Relaxed point defects in CaHf3N4 (Pm-3m)

Each is one defect in a periodic cell, named by the atoms that it adds and removes. Nearby atoms may have rearranged, and its site needn't be the most stable one. Unless it was free, the lattice is the bulk crystal's, which may come from another functional.

One N vacancy (Ca9Hf27N35), relaxed in r2SCAN:
71
Lattice="0 -4.5784 -9.1568 -9.1568 0 4.5784 -4.5784 9.1568 0" pbc="T T T"
N -2.288 -0.007 -9.154
N -4.577 -4.576 -6.866
N -2.294 -2.275 -6.879
N -4.585 -0.003 -6.866
Hf -2.267 0.005 -6.86
N -6.858 2.279 -6.877
Hf -4.58 2.31 -6.857
Hf -6.855 4.577 -6.859
N -4.594 4.557 -6.864
Hf -4.573 -2.297 -6.846
Hf -6.878 0.002 -6.847
N -9.179 -2.293 -4.594
Hf -6.878 -2.296 -4.612
N -4.565 -2.29 -4.595
Hf -2.289 -2.289 -4.578
Ca -9.155 -0.006 -4.573
N -6.872 0.016 -4.6
Ca -4.584 -0.006 -4.577
N -2.288 0.001 -4.58
Hf -11.438 2.311 -4.583
N -9.159 2.29 -4.58
Hf -6.877 2.277 -4.579
N -4.578 2.289 -4.578
Ca -13.729 4.58 -4.573
N -11.445 4.562 -4.592
Ca -9.162 4.584 -4.573
N -6.869 4.577 -4.576
Ca -4.573 4.584 -4.58
N -4.592 6.868 -4.562
Hf -9.19 -2.299 -2.282
Hf -4.545 -2.279 -2.296
N -9.174 0.013 -2.288
Hf -6.875 0.033 -2.299
N -4.563 0.022 -2.293
Hf -2.301 0.001 -2.298
N -11.457 2.285 -2.303
Hf -9.157 2.289 -2.289
N -6.857 2.294 -2.275
Hf -4.577 2.268 -2.3
N -2.299 2.299 -2.279
Hf -11.439 4.545 -2.279
N -9.14 4.565 -2.29
Hf -6.89 4.573 -2.297
N -4.572 4.581 -2.29
N -6.863 6.854 -2.278
Hf -4.583 6.876 -2.311
Ca -9.151 -0.006 -0.006
N -6.868 0.017 0.013
Ca -4.584 -0.001 -0.006
N -2.289 0 0
Hf -11.437 2.301 0.001
N -9.155 2.288 0.001
Hf -6.876 2.267 0.005
N -4.581 2.288 -0.007
Hf -2.268 2.278 -0.002
N -11.442 4.563 0.022
Ca -9.158 4.584 -0.006
N -6.869 4.585 -0.003
Ca -4.578 4.578 0
Hf -11.436 6.875 0.033
N -9.135 6.872 0.016
Hf -6.888 6.878 0.002
N -4.576 6.869 0.007
N -9.158 -0.002 2.288
Hf -6.868 0 2.289
Hf -9.158 2.28 2.301
N -6.854 2.3 2.285
Hf -11.435 4.577 2.268
N -9.157 4.578 2.289
N -11.46 6.857 2.294
Hf -9.156 6.877 2.277
